Relaxed crystal structures

CsAl2I7 (Pnma), relaxed in r2SCAN:
{"group": "Pnma", "cell": {"a": 14.078, "b": 8.687, "c": 15.072}, "sites": [["Cs", "4c", 0.245, 0.25, 0.6653], ["Al", "4c", 0.0562, 0.25, 0.1563], ["Al", "4c", 0.3146, 0.25, -0.012], ["I", "4c", 0.0016, 0.25, -0.0005], ["I", "4c", 0.2509, 0.25, 0.1585], ["I", "4c", 0.4915, 0.25, 0.0042], ["I", "8d", 0.0179, 0.0058, 0.2406], ["I", "8d", 0.249, 0.0057, 0.9218]]}

Cs3Li2I5 (Pnma), relaxed in r2SCAN:
{"group": "Pnma", "cell": {"a": 10.359, "b": 11.746, "c": 14.929}, "sites": [["Cs", "4c", 0.6063, 0.25, 0.5457], ["Cs", "8d", 0.063, 0.5098, 0.6809], ["Li", "4c", 0.234, 0.25, 0.5561], ["Li", "4c", 0.1984, 0.25, 0.3759], ["I", "4c", 0.9799, 0.25, 0.5022], ["I", "4c", 0.1523, 0.25, 0.2041], ["I", "4c", 0.3133, 0.25, 0.7261], ["I", "8d", 0.3099, 0.4359, 0.4512]]}

Rb3Li2I5 (Pnma), relaxed in r2SCAN:
{"group": "Pnma", "cell": {"a": 10.074, "b": 11.285, "c": 14.632}, "sites": [["Rb", "4c", 0.6027, 0.25, 0.5453], ["Rb", "8d", 0.0684, 0.5121, 0.6804], ["Li", "4c", 0.2338, 0.25, 0.5547], ["Li", "4c", 0.1964, 0.25, 0.373], ["I", "4c", 0.974, 0.25, 0.5007], ["I", "4c", 0.1443, 0.25, 0.1997], ["I", "4c", 0.3138, 0.25, 0.7274], ["I", "8d", 0.3122, 0.4418, 0.448]]}

CsAs2Cl7 (Pnma), relaxed in r2SCAN:
{"group": "Pnma", "cell": {"a": 13.545, "b": 7.109, "c": 13.301}, "sites": [["Cs", "4c", 0.8152, 0.25, 0.7869], ["As", "4c", 0.3608, 0.25, 0.0538], ["As", "4c", 0.3759, 0.25, 0.3577], ["Cl", "4c", 0.2248, 0.25, 0.2047], ["Cl", "4c", 0.4813, 0.25, -0.0684], ["Cl", "4c", 0.484, 0.25, 0.4842], ["Cl", "8d", 0.2785, 0.0141, -0.0163], ["Cl", "8d", 0.4417, 0.0131, 0.2726]]}

CsAs2Cl7 (Pnma), relaxed in r2SCAN:
{"group": "Pnma", "cell": {"a": 13.124, "b": 6.906, "c": 14.327}, "sites": [["Cs", "4c", 0.2124, 0.25, 0.7406], ["As", "4c", 0.0834, 0.25, 0.3911], ["As", "4c", 0.3904, 0.25, 0.4589], ["Cl", "4c", 0.2896, 0.25, 0.3008], ["Cl", "4c", 0.9339, 0.25, 0.4653], ["Cl", "4c", 0.4881, 0.25, 0.5978], ["Cl", "8d", 0.0481, 0.0102, 0.2952], ["Cl", "8d", 0.2923, 0.0109, 0.5087]]}

CsSb2Cl7 (Pnma), relaxed in r2SCAN:
{"group": "Pnma", "cell": {"a": 13.441, "b": 7.027, "c": 14.367}, "sites": [["Cs", "4c", 0.242, 0.25, 0.7166], ["Sb", "4c", 0.0806, 0.25, 0.3912], ["Sb", "4c", 0.396, 0.25, 0.4275], ["Cl", "4c", 0.2669, 0.25, 0.2771], ["Cl", "4c", 0.9239, 0.25, 0.4745], ["Cl", "4c", 0.4809, 0.25, 0.5819], ["Cl", "8d", 0.0289, 0.0016, 0.2888], ["Cl", "8d", 0.2901, 0.0021, 0.4838]]}

KSeO2F (Pnma), relaxed in r2SCAN:
{"group": "Pnma", "cell": {"a": 13.173, "b": 6.111, "c": 8.739}, "sites": [["K", "4c", 0.8741, 0.25, 0.0324], ["K", "4c", 0.3689, 0.25, -0.0211], ["Se", "4c", 0.1423, 0.25, 0.2247], ["Se", "4c", 0.1021, 0.25, 0.7256], ["F", "4c", 0.1693, 0.25, 0.441], ["F", "4c", 0.0723, 0.25, 0.9475], ["O", "8d", 0.2128, 0.0348, 0.1854], ["O", "8d", 0.0331, 0.0337, 0.6868]]}

CsSeO2F (Pnma), relaxed in r2SCAN:
{"group": "Pnma", "cell": {"a": 13.369, "b": 6.614, "c": 9.214}, "sites": [["Cs", "4c", 0.874, 0.25, 0.0001], ["Cs", "4c", 0.3758, 0.25, 0.9999], ["Se", "4c", 0.1413, 0.25, 0.2517], ["Se", "4c", 0.1087, 0.25, 0.7525], ["F", "4c", 0.1153, 0.25, 0.4577], ["F", "4c", 0.1357, 0.25, 0.9581], ["O", "8d", 0.2151, 0.0513, 0.2492], ["O", "8d", 0.0349, 0.0513, 0.7509]]}

K2LiAsF6 (Pmmn), relaxed in r2SCAN:
{"group": "Pmmn", "origin": 2, "cell": {"a": 6.304, "b": 7.614, "c": 6.005}, "sites": [["K", "4e", 0.25, 0.5019, 0.2237], ["Li", "2a", 0.25, 0.25, 0.7907], ["As", "2b", 0.25, 0.75, 0.7344], ["F", "4e", 0.25, 0.0094, 0.6904], ["F", "4f", 0.0275, 0.25, 0.9899], ["F", "4f", 0.5449, 0.25, 0.48]]}

Li5AlS4 (Pnma), relaxed in r2SCAN:
{"group": "Pnma", "cell": {"a": 11.669, "b": 7.749, "c": 7.868}, "sites": [["Al", "4c", 0.1264, 0.25, 0.0198], ["Li", "4c", 0.131, 0.25, 0.471], ["Li", "4c", 0.3753, 0.25, 0.9339], ["Li", "4c", 0.3774, 0.25, 0.5375], ["Li", "8d", 0.1337, -0.0148, 0.7516], ["S", "4c", -0.0014, 0.25, 0.2326], ["S", "4c", 0.0322, 0.25, 0.7634], ["S", "8d", 0.2432, 0.0163, 0.0094]]}

Na4(OCN)I3 (Pnma), relaxed in r2SCAN:
{"group": "Pnma", "cell": {"a": 12.909, "b": 8.566, "c": 9.42}, "sites": [["Na", "4c", 0.0041, 0.25, 0.9891], ["Na", "4c", 0.4889, 0.25, 0.012], ["Na", "8d", 0.2848, 0.0118, 0.2421], ["I", "4c", 0.2479, 0.25, 0.5015], ["I", "8d", 0.031, 0.0004, 0.2476], ["C", "4c", 0.2472, 0.25, -0.004], ["N", "4c", 0.3076, 0.25, 0.0912], ["O", "4c", 0.1852, 0.25, 0.8991]]}

RbKLiAlF6 (Pnma), relaxed in r2SCAN:
{"group": "Pnma", "cell": {"a": 11.14, "b": 5.57, "c": 8.138}, "sites": [["K", "4c", 0.8714, 0.25, 0.0025], ["Rb", "4c", 0.3797, 0.25, -0.0031], ["Al", "4c", 0.1258, 0.25, 0.2404], ["Li", "4c", 0.1253, 0.25, 0.7691], ["F", "4c", 0.1267, 0.25, 0.4629], ["F", "4c", 0.1261, 0.25, 0.0155], ["F", "8d", 0.2416, 0.0172, 0.2419], ["F", "8d", 0.0094, 0.0183, 0.2368]]}

K4(OCN)Br3 (Pnma), relaxed in SCAN:
{"group": "Pnma", "cell": {"a": 13.361, "b": 9.031, "c": 9.606}, "sites": [["K", "4c", 0.9913, 0.25, 0.9956], ["K", "4c", 0.5039, 0.25, 0.0054], ["K", "8d", 0.2732, 0.0038, 0.2489], ["Br", "4c", 0.2488, 0.25, 0.502], ["Br", "8d", 0.0242, 0.0004, 0.2476], ["C", "4c", 0.2448, 0.25, 0.9922], ["N", "4c", 0.3046, 0.25, 0.0831], ["O", "4c", 0.1836, 0.25, 0.8988]]}

Cs2KLi2I5 (Pnma), relaxed in r2SCAN:
{"group": "Pnma", "cell": {"a": 10.096, "b": 11.353, "c": 14.888}, "sites": [["K", "4c", 0.6114, 0.25, 0.5343], ["Cs", "8d", 0.0691, 0.5054, 0.6814], ["Li", "4c", 0.2442, 0.25, 0.5497], ["Li", "4c", 0.2006, 0.25, 0.3702], ["I", "4c", 0.9796, 0.25, 0.5024], ["I", "4c", 0.1471, 0.25, 0.1986], ["I", "4c", 0.3402, 0.25, 0.7157], ["I", "8d", 0.3166, 0.4432, 0.4442]]}

Cs2KLi2I5 (C2/m), relaxed in r2SCAN:
{"group": "C2/m", "cell": {"a": 29.297, "b": 4.716, "c": 12.298, "beta": 100.39}, "sites": [["Cs", "4i", 0.0586, 0, 0.151], ["Cs", "4i", 0.068, 0, 0.6533], ["K", "4i", 0.2564, 0, 0.2762], ["Li", "4i", 0.3484, 0, 0.036], ["Li", "4i", 0.353, 0, 0.5893], ["I", "4i", 0.1844, 0, 0.5155], ["I", "4i", 0.1848, 0, 0.8817], ["I", "4i", 0.3329, 0, 0.8027], ["I", "4i", 0.4445, 0, 0.1028], ["I", "4i", 0.4474, 0, 0.6006]]}

Cs2KLi2I5 (C2/m), relaxed in r2SCAN:
{"group": "C2/m", "cell": {"a": 29.659, "b": 4.721, "c": 12.284, "beta": 103.52}, "sites": [["Cs", "4i", 0.0593, 0, 0.6607], ["Cs", "4i", 0.0675, 0, 0.1615], ["K", "4i", 0.2568, 0, 0.733], ["Li", "4i", 0.3503, 0, 0.0632], ["Li", "4i", 0.3513, 0, 0.5129], ["I", "4i", 0.1851, 0, 0.4181], ["I", "4i", 0.1837, 0, 0.0508], ["I", "4i", 0.3325, 0, 0.2794], ["I", "4i", 0.4464, 0, 0.0929], ["I", "4i", 0.4456, 0, 0.5963]]}
